Relaxed structures from a DFT study of Si on Mo's site at the ⟨100⟩ edge dislocation in Mo (Im-3m)

They can include metastable forms and reference structures, such as a clean host or a free molecule. Learned potentials proposed many of the starting structures, and made any amorphous part.

The defect in the dipole's cell (Mo587Si), relaxed in PBEsol with the first 380 atoms held:
588
Lattice="33.1361 0 0 0.0801 30.9729 2.2131 0 0 8.8525" pbc="T T T"
Mo 2.434 0.115 2.214
Mo 15.677 0.063 2.215
Mo 5.752 0.269 2.214
Mo 12.323 0.321 2.215
Mo 9.05 0.395 2.215
Mo 23.997 1.814 2.214
Mo 20.755 1.873 2.214
Mo 27.247 1.895 2.215
Mo 30.522 2.029 2.214
Mo 17.471 2.063 2.214
Mo 0.67 2.172 2.214
Mo 3.99 2.324 2.214
Mo 14.122 2.3 2.215
Mo 7.349 2.524 2.214
Mo 10.694 2.629 2.215
Mo 22.416 4.029 2.215
Mo 25.617 4.036 2.215
Mo 19.206 4.133 2.215
Mo 28.83 4.128 2.214
Mo 15.973 4.303 2.215
Mo 32.056 4.253 2.214
Mo 2.166 4.386 2.214
Mo 5.458 4.538 2.214
Mo 12.685 4.525 2.216
Mo 8.857 4.796 2.215
Mo 24.039 6.228 2.215
Mo 20.884 6.273 2.215
Mo 27.196 6.273 2.215
Mo 17.724 6.394 2.215
Mo 30.359 6.372 2.214
Mo 0.39 6.494 2.215
Mo 3.573 6.622 2.215
Mo 11.289 6.626 2.218
Mo 14.548 6.554 2.215
Mo 6.757 6.777 2.215
Mo 19.416 8.543 2.215
Mo 22.511 8.459 2.215
Mo 25.614 8.457 2.215
Mo 28.721 8.528 2.214
Mo 31.82 8.642 2.214
Mo 16.344 8.687 2.215
Mo 1.76 8.773 2.214
Mo 13.34 8.846 2.216
Mo 4.787 8.926 2.214
Mo 7.712 9.121 2.216
Mo 10.466 9.086 2.216
Mo 21.018 10.728 2.215
Mo 24.078 10.677 2.214
Mo 27.144 10.715 2.214
Mo 30.202 10.817 2.214
Mo 17.98 10.856 2.215
Mo 0.104 10.951 2.214
Mo 14.979 11.032 2.215
Mo 3.113 11.105 2.214
Mo 12.019 11.245 2.215
Mo 6.087 11.284 2.215
Mo 9.059 11.44 2.216
Mo 31.664 13.139 2.214
Mo 16.539 13.212 2.215
Mo 1.531 13.295 2.214
Mo 13.554 13.409 2.215
Mo 4.524 13.46 2.214
Mo 7.526 13.598 2.215
Mo 10.556 13.59 2.215
Mo 33.128 15.487 2.214
Mo 2.993 15.645 2.214
Mo 6.005 15.781 2.215
Mo 9.036 15.83 2.215
Mo 12.066 15.757 2.214
Mo 1.456 17.835 2.215
Mo 13.58 17.935 2.214
Mo 4.477 17.969 2.215
Mo 10.555 18.044 2.214
Mo 7.514 18.054 2.215
Mo 2.918 20.157 2.215
Mo 12.102 20.246 2.214
Mo 5.977 20.26 2.215
Mo 9.043 20.297 2.214
Mo 4.4 22.446 2.214
Mo 7.506 22.517 2.214
Mo 10.61 22.515 2.213
Mo 2.761 24.602 2.214
Mo 5.925 24.702 2.214
Mo 9.081 24.747 2.214
Mo 12.236 24.702 2.214
Mo 1.064 26.721 2.214
Mo 4.29 26.847 2.214
Mo 13.915 26.841 2.214
Mo 7.504 26.938 2.214
Mo 10.705 26.945 2.214
Mo 32.45 28.802 2.214
Mo 2.599 28.945 2.214
Mo 15.65 28.911 2.214
Mo 5.874 29.08 2.214
Mo 12.366 29.101 2.214
Mo 9.124 29.161 2.214
Mo 17.444 30.911 2.214
Mo 30.687 30.859 2.214
Mo 0.778 0.038 4.427
Mo 4.091 0.192 4.427
Mo 13.983 0.196 4.428
Mo 7.407 0.346 4.428
Mo 10.68 0.395 4.428
Mo 22.375 1.824 4.427
Mo 25.617 1.842 4.427
Mo 19.115 1.961 4.427
Mo 28.881 1.958 4.428
Mo 32.161 2.1 4.427
Mo 2.322 2.247 4.427
Mo 15.801 2.174 4.428
Mo 5.661 2.414 4.427
Mo 12.339 2.514 4.428
Mo 9 2.595 4.428
Mo 24.013 4.018 4.428
Mo 20.811 4.069 4.428
Mo 27.222 4.077 4.428
Mo 17.583 4.215 4.428
Mo 30.44 4.188 4.428
Mo 0.538 4.319 4.428
Mo 14.342 4.405 4.428
Mo 3.791 4.456 4.427
Mo 7.144 4.661 4.428
Mo 10.455 4.899 4.429
Mo 22.459 6.238 4.428
Mo 25.615 6.241 4.428
Mo 19.301 6.326 4.428
Mo 28.774 6.317 4.427
Mo 31.938 6.432 4.428
Mo 16.128 6.475 4.428
Mo 1.97 6.557 4.427
Mo 12.932 6.615 4.43
Mo 5.148 6.69 4.428
Mo 8.415 6.878 4.427
Mo 24.06 8.447 4.428
Mo 20.96 8.493 4.428
Mo 27.167 8.486 4.428
Mo 17.872 8.609 4.428
Mo 30.271 8.582 4.427
Mo 0.225 8.705 4.427
Mo 3.281 8.844 4.428
Mo 14.824 8.769 4.429
Mo 11.86 8.926 4.429
Mo 6.259 9.002 4.428
Mo 9.098 9.301 4.43
Mo 22.546 10.692 4.428
Mo 25.611 10.685 4.427
Mo 19.496 10.786 4.428
Mo 28.675 10.76 4.427
Mo 16.474 10.94 4.428
Mo 31.725 10.88 4.427
Mo 1.613 11.026 4.427
Mo 13.495 11.123 4.428
Mo 4.602 11.191 4.428
Mo 7.555 11.398 4.428
Mo 10.557 11.389 4.429
Mo 0.031 13.216 4.427
Mo 15.046 13.31 4.428
Mo 3.028 13.378 4.427
Mo 6.022 13.54 4.428
Mo 12.062 13.508 4.428
Mo 9.043 13.622 4.428
Mo 1.492 15.567 4.427
Mo 4.498 15.715 4.428
Mo 13.567 15.676 4.427
Mo 7.518 15.821 4.428
Mo 10.553 15.811 4.428
Mo 2.965 17.906 4.428
Mo 5.994 18.022 4.428
Mo 12.071 18.002 4.427
Mo 9.035 18.062 4.428
Mo 4.446 20.214 4.428
Mo 7.51 20.289 4.427
Mo 10.575 20.283 4.427
Mo 2.85 22.392 4.428
Mo 5.954 22.488 4.427
Mo 9.06 22.527 4.427
Mo 12.161 22.481 4.427
Mo 4.346 24.657 4.427
Mo 7.506 24.734 4.427
Mo 10.661 24.736 4.427
Mo 2.68 26.786 4.427
Mo 5.898 26.898 4.427
Mo 12.31 26.905 4.427
Mo 9.107 26.956 4.427
Mo 0.96 28.874 4.427
Mo 4.24 29.016 4.427
Mo 14.005 29.014 4.428
Mo 7.503 29.132 4.427
Mo 10.745 29.151 4.428
Mo 32.342 30.936 4.427
Mo 2.434 0.115 6.641
Mo 15.677 0.063 6.641
Mo 5.753 0.269 6.64
Mo 12.323 0.321 6.641
Mo 9.05 0.395 6.641
Mo 23.997 1.814 6.641
Mo 20.755 1.873 6.64
Mo 27.247 1.895 6.641
Mo 30.522 2.029 6.641
Mo 17.471 2.063 6.641
Mo 0.67 2.172 6.641
Mo 3.99 2.324 6.64
Mo 14.122 2.3 6.641
Mo 7.349 2.524 6.641
Mo 10.694 2.629 6.641
Mo 22.416 4.029 6.641
Mo 25.617 4.036 6.641
Mo 19.206 4.133 6.641
Mo 28.83 4.128 6.641
Mo 15.973 4.303 6.641
Mo 32.056 4.253 6.641
Mo 2.166 4.386 6.641
Mo 5.458 4.538 6.64
Mo 12.685 4.525 6.642
Mo 8.857 4.797 6.641
Mo 24.039 6.228 6.641
Mo 20.884 6.273 6.641
Mo 27.196 6.273 6.641
Mo 17.724 6.394 6.641
Mo 30.359 6.372 6.64
Mo 0.39 6.494 6.641
Mo 3.573 6.622 6.641
Mo 11.289 6.626 6.643
Mo 14.548 6.554 6.642
Mo 6.757 6.777 6.641
Mo 19.416 8.543 6.641
Mo 22.511 8.459 6.641
Mo 25.614 8.457 6.641
Mo 28.721 8.528 6.641
Mo 31.82 8.642 6.64
Mo 16.344 8.687 6.642
Mo 1.76 8.773 6.64
Mo 13.34 8.846 6.643
Mo 4.787 8.926 6.641
Mo 7.712 9.121 6.642
Mo 10.466 9.086 6.643
Mo 21.018 10.728 6.641
Mo 24.078 10.677 6.641
Mo 27.144 10.715 6.64
Mo 30.202 10.817 6.64
Mo 17.98 10.856 6.641
Mo 0.104 10.951 6.64
Mo 14.979 11.032 6.641
Mo 3.113 11.105 6.64
Mo 12.019 11.245 6.641
Mo 6.087 11.284 6.641
Mo 9.059 11.44 6.642
Mo 31.664 13.139 6.64
Mo 16.539 13.212 6.641
Mo 1.531 13.295 6.64
Mo 13.554 13.409 6.641
Mo 4.524 13.46 6.64
Mo 7.526 13.598 6.641
Mo 10.556 13.59 6.641
Mo 33.128 15.487 6.64
Mo 2.993 15.645 6.641
Mo 6.005 15.781 6.641
Mo 9.036 15.83 6.641
Mo 12.066 15.757 6.641
Mo 1.456 17.835 6.641
Mo 13.58 17.935 6.64
Mo 4.477 17.969 6.641
Mo 10.555 18.044 6.64
Mo 7.514 18.054 6.641
Mo 2.918 20.157 6.641
Mo 12.102 20.246 6.64
Mo 5.977 20.26 6.641
Mo 9.043 20.297 6.64
Mo 4.4 22.446 6.641
Mo 7.506 22.517 6.64
Mo 10.61 22.515 6.64
Mo 2.761 24.602 6.641
Mo 5.925 24.702 6.64
Mo 9.081 24.747 6.64
Mo 12.236 24.702 6.64
Mo 1.064 26.721 6.64
Mo 4.29 26.847 6.64
Mo 13.915 26.841 6.64
Mo 7.504 26.938 6.64
Mo 10.705 26.945 6.64
Mo 32.45 28.802 6.641
Mo 2.599 28.945 6.64
Mo 15.65 28.911 6.64
Mo 5.874 29.08 6.64
Mo 12.366 29.101 6.641
Mo 9.124 29.161 6.64
Mo 17.444 30.911 6.64
Mo 30.687 30.859 6.641
Mo 0.778 0.038 8.854
Mo 4.091 0.192 8.854
Mo 13.983 0.196 8.854
Mo 7.407 0.346 8.854
Mo 10.68 0.395 8.855
Mo 22.375 1.824 8.854
Mo 25.617 1.842 8.854
Mo 19.115 1.961 8.854
Mo 28.881 1.958 8.855
Mo 32.161 2.1 8.854
Mo 2.322 2.247 8.854
Mo 15.801 2.174 8.855
Mo 5.661 2.414 8.854
Mo 12.339 2.514 8.855
Mo 9 2.595 8.855
Mo 24.013 4.018 8.855
Mo 20.811 4.069 8.854
Mo 27.222 4.077 8.854
Mo 17.583 4.215 8.854
Mo 30.44 4.188 8.854
Mo 0.538 4.319 8.854
Mo 14.341 4.405 8.855
Mo 3.791 4.456 8.854
Mo 7.144 4.661 8.855
Mo 10.456 4.897 8.856
Mo 22.459 6.238 8.855
Mo 25.615 6.241 8.855
Mo 19.301 6.326 8.855
Mo 28.774 6.317 8.854
Mo 31.938 6.432 8.855
Mo 16.128 6.475 8.855
Mo 1.97 6.557 8.854
Mo 12.932 6.615 8.857
Mo 5.148 6.69 8.855
Mo 8.415 6.878 8.854
Mo 24.06 8.447 8.855
Mo 20.96 8.493 8.855
Mo 27.167 8.486 8.854
Mo 17.872 8.609 8.855
Mo 30.271 8.582 8.854
Mo 0.225 8.705 8.854
Mo 3.281 8.844 8.854
Mo 14.824 8.769 8.856
Mo 11.86 8.926 8.856
Mo 6.259 9.002 8.855
Mo 9.098 9.301 8.856
Mo 22.546 10.692 8.854
Mo 25.611 10.685 8.854
Mo 19.496 10.786 8.855
Mo 28.675 10.76 8.854
Mo 16.474 10.94 8.855
Mo 31.725 10.88 8.854
Mo 1.613 11.026 8.854
Mo 13.495 11.123 8.855
Mo 4.602 11.192 8.854
Mo 7.555 11.398 8.854
Mo 10.557 11.389 8.855
Mo 0.031 13.216 8.854
Mo 15.046 13.31 8.855
Mo 3.028 13.378 8.854
Mo 6.022 13.54 8.855
Mo 12.062 13.508 8.855
Mo 9.043 13.622 8.855
Mo 1.492 15.567 8.854
Mo 4.498 15.715 8.855
Mo 13.567 15.676 8.854
Mo 7.518 15.821 8.855
Mo 10.553 15.811 8.854
Mo 2.965 17.906 8.854
Mo 5.994 18.022 8.855
Mo 12.071 18.002 8.854
Mo 9.035 18.062 8.854
Mo 4.446 20.214 8.854
Mo 7.51 20.289 8.854
Mo 10.575 20.283 8.854
Mo 2.85 22.392 8.854
Mo 5.954 22.488 8.854
Mo 9.06 22.527 8.854
Mo 12.161 22.481 8.854
Mo 4.346 24.657 8.854
Mo 7.506 24.734 8.854
Mo 10.661 24.736 8.853
Mo 2.68 26.786 8.854
Mo 5.898 26.898 8.854
Mo 12.31 26.905 8.854
Mo 9.107 26.956 8.854
Mo 0.96 28.874 8.854
Mo 4.24 29.016 8.854
Mo 14.005 29.014 8.854
Mo 7.503 29.132 8.854
Mo 10.745 29.151 8.854
Mo 32.342 30.936 8.854
Mo 22.564 12.931 2.214
Mo 25.606 12.919 2.214
Mo 19.539 13.04 2.216
Mo 28.644 13.003 2.215
Mo 24.083 15.143 2.214
Mo 21.055 15.225 2.213
Mo 27.115 15.193 2.212
Mo 30.128 15.331 2.214
Mo 18.056 15.399 2.214
Mo 15.068 15.586 2.214
Mo 22.564 17.386 2.213
Mo 25.594 17.366 2.215
Mo 28.594 17.513 2.214
Mo 19.574 17.579 2.212
Mo 31.587 17.681 2.214
Mo 16.588 17.771 2.214
Mo 24.064 19.533 2.206
Mo 27.034 19.685 2.222
Mo 21.12 19.753 2.218
Mo 30.001 19.875 2.212
Mo 18.159 19.956 2.21
Mo 33.012 20.025 2.215
Mo 15.15 20.122 2.214
Mo 25.393 21.818 2.201
Mo 22.721 21.917 2.176
Mo 28.31 22.049 2.202
Mo 19.832 22.14 2.199
Mo 31.349 22.202 2.211
Mo 1.297 22.333 2.214
Mo 16.798 22.289 2.21
Mo 13.712 22.43 2.213
Mo 26.333 24.188 2.217
Mo 29.531 24.349 2.213
Mo 18.582 24.421 2.214
Mo 21.852 24.374 2.213
Mo 32.722 24.479 2.215
Mo 15.402 24.576 2.214
Mo 24.281 26.169 2.211
Mo 27.645 26.425 2.21
Mo 20.423 26.457 2.211
Mo 30.948 26.584 2.213
Mo 17.146 26.668 2.214
Mo 22.426 28.338 2.21
Mo 25.769 28.447 2.211
Mo 29.126 28.646 2.215
Mo 18.992 28.677 2.213
Mo 24.07 30.577 2.214
Mo 20.797 30.652 2.214
Mo 27.368 30.704 2.215
Mo 24.085 12.912 4.427
Mo 21.049 12.976 4.427
Mo 27.127 12.953 4.427
Mo 18.036 13.122 4.428
Mo 30.156 13.068 4.427
Mo 22.567 15.167 4.427
Mo 25.601 15.152 4.427
Mo 19.554 15.305 4.427
Mo 28.622 15.257 4.427
Mo 31.627 15.408 4.428
Mo 16.562 15.493 4.427
Mo 24.077 17.366 4.427
Mo 27.098 17.432 4.427
Mo 21.063 17.478 4.427
Mo 30.09 17.601 4.428
Mo 18.083 17.677 4.427
Mo 33.088 17.761 4.428
Mo 15.089 17.86 4.427
Mo 22.567 19.589 4.426
Mo 25.57 19.567 4.428
Mo 28.515 19.789 4.428
Mo 19.645 19.873 4.426
Mo 16.66 20.04 4.427
Mo 31.504 19.951 4.428
Mo 1.394 20.095 4.428
Mo 13.63 20.19 4.427
Mo 24.029 21.652 4.426
Mo 26.85 21.979 4.427
Mo 21.295 22.07 4.425
Mo 29.821 22.132 4.428
Mo 18.326 22.21 4.425
Mo 32.885 22.27 4.428
Mo 15.263 22.364 4.427
Mo 24.687 24.09 4.428
Mo 27.955 24.282 4.428
Mo 20.199 24.37 4.424
Mo 31.14 24.415 4.428
Mo 1.179 24.542 4.427
Mo 17.001 24.496 4.427
Mo 13.823 24.646 4.427
Mo 22.674 26.074 4.426
Mo 25.966 26.312 4.427
Mo 29.319 26.514 4.428
Mo 18.772 26.572 4.426
Mo 32.577 26.653 4.427
Mo 15.537 26.757 4.427
Mo 24.12 28.379 4.427
Mo 20.779 28.459 4.426
Mo 27.457 28.554 4.428
Mo 30.795 28.725 4.428
Mo 17.316 28.801 4.427
Mo 22.44 30.576 4.427
Mo 25.714 30.626 4.427
Mo 19.137 30.779 4.427
Mo 29.029 30.78 4.428
Mo 22.564 12.931 6.64
Mo 25.606 12.919 6.64
Mo 19.539 13.04 6.64
Mo 28.644 13.003 6.639
Mo 24.083 15.143 6.639
Mo 21.055 15.225 6.642
Mo 27.116 15.193 6.642
Mo 30.128 15.331 6.641
Mo 18.056 15.399 6.641
Mo 15.068 15.586 6.64
Mo 22.564 17.386 6.64
Mo 25.594 17.367 6.639
Mo 28.594 17.514 6.642
Mo 19.574 17.579 6.642
Mo 31.587 17.681 6.641
Mo 16.588 17.771 6.64
Mo 24.064 19.533 6.647
Mo 27.034 19.684 6.633
Mo 21.12 19.753 6.635
Mo 30.001 19.875 6.645
Mo 18.159 19.956 6.642
Mo 33.012 20.025 6.641
Mo 15.15 20.122 6.64
Mo 31.349 22.202 6.645
Mo 1.297 22.333 6.641
Mo 16.798 22.289 6.642
Mo 13.712 22.43 6.641
Mo 26.333 24.188 6.637
Mo 29.53 24.349 6.643
Mo 18.582 24.421 6.638
Mo 21.851 24.375 6.635
Mo 32.722 24.479 6.64
Mo 15.402 24.576 6.639
Mo 24.282 26.169 6.644
Mo 27.645 26.426 6.646
Mo 20.422 26.457 6.64
Mo 30.949 26.584 6.642
Mo 17.146 26.668 6.64
Mo 22.426 28.338 6.644
Mo 25.77 28.447 6.644
Mo 29.126 28.646 6.641
Mo 18.991 28.677 6.64
Mo 24.07 30.577 6.64
Mo 20.797 30.652 6.639
Mo 27.367 30.704 6.64
Mo 25.393 21.818 6.654
Mo 22.721 21.917 6.674
Mo 28.31 22.049 6.654
Mo 19.832 22.141 6.65
Mo 24.085 12.914 8.853
Mo 21.048 12.974 8.854
Mo 27.127 12.952 8.853
Mo 18.037 13.124 8.854
Mo 30.156 13.069 8.853
Mo 25.604 15.149 8.853
Mo 22.565 15.163 8.853
Mo 19.551 15.3 8.853
Mo 28.626 15.252 8.853
Mo 31.631 15.407 8.854
Mo 16.56 15.492 8.854
Mo 24.076 17.339 8.853
Mo 27.098 17.425 8.853
Mo 21.062 17.469 8.853
Mo 30.087 17.6 8.854
Mo 18.084 17.677 8.853
Mo 33.086 17.761 8.854
Mo 15.09 17.861 8.853
Mo 22.577 19.589 8.853
Mo 25.553 19.561 8.854
Mo 28.506 19.78 8.854
Mo 19.659 19.875 8.852
Mo 16.667 20.042 8.853
Mo 31.499 19.952 8.854
Mo 1.393 20.094 8.854
Mo 13.633 20.189 8.853
Si 24.055 21.612 8.852
Mo 26.763 21.972 8.854
Mo 21.392 22.101 8.851
Mo 29.798 22.13 8.854
Mo 18.35 22.215 8.852
Mo 32.882 22.27 8.854
Mo 15.265 22.364 8.853
Mo 24.641 24.029 8.855
Mo 27.953 24.275 8.854
Mo 20.196 24.371 8.851
Mo 31.137 24.414 8.854
Mo 1.179 24.541 8.853
Mo 16.998 24.497 8.853
Mo 13.822 24.646 8.853
Mo 22.669 26.046 8.852
Mo 25.939 26.286 8.854
Mo 29.308 26.512 8.854
Mo 18.769 26.572 8.852
Mo 32.576 26.652 8.854
Mo 15.537 26.757 8.853
Mo 24.118 28.377 8.853
Mo 20.778 28.462 8.852
Mo 27.455 28.554 8.854
Mo 30.798 28.725 8.854
Mo 17.315 28.801 8.853
Mo 22.44 30.577 8.853
Mo 25.712 30.626 8.854
Mo 19.138 30.779 8.853
Mo 29.025 30.778 8.854
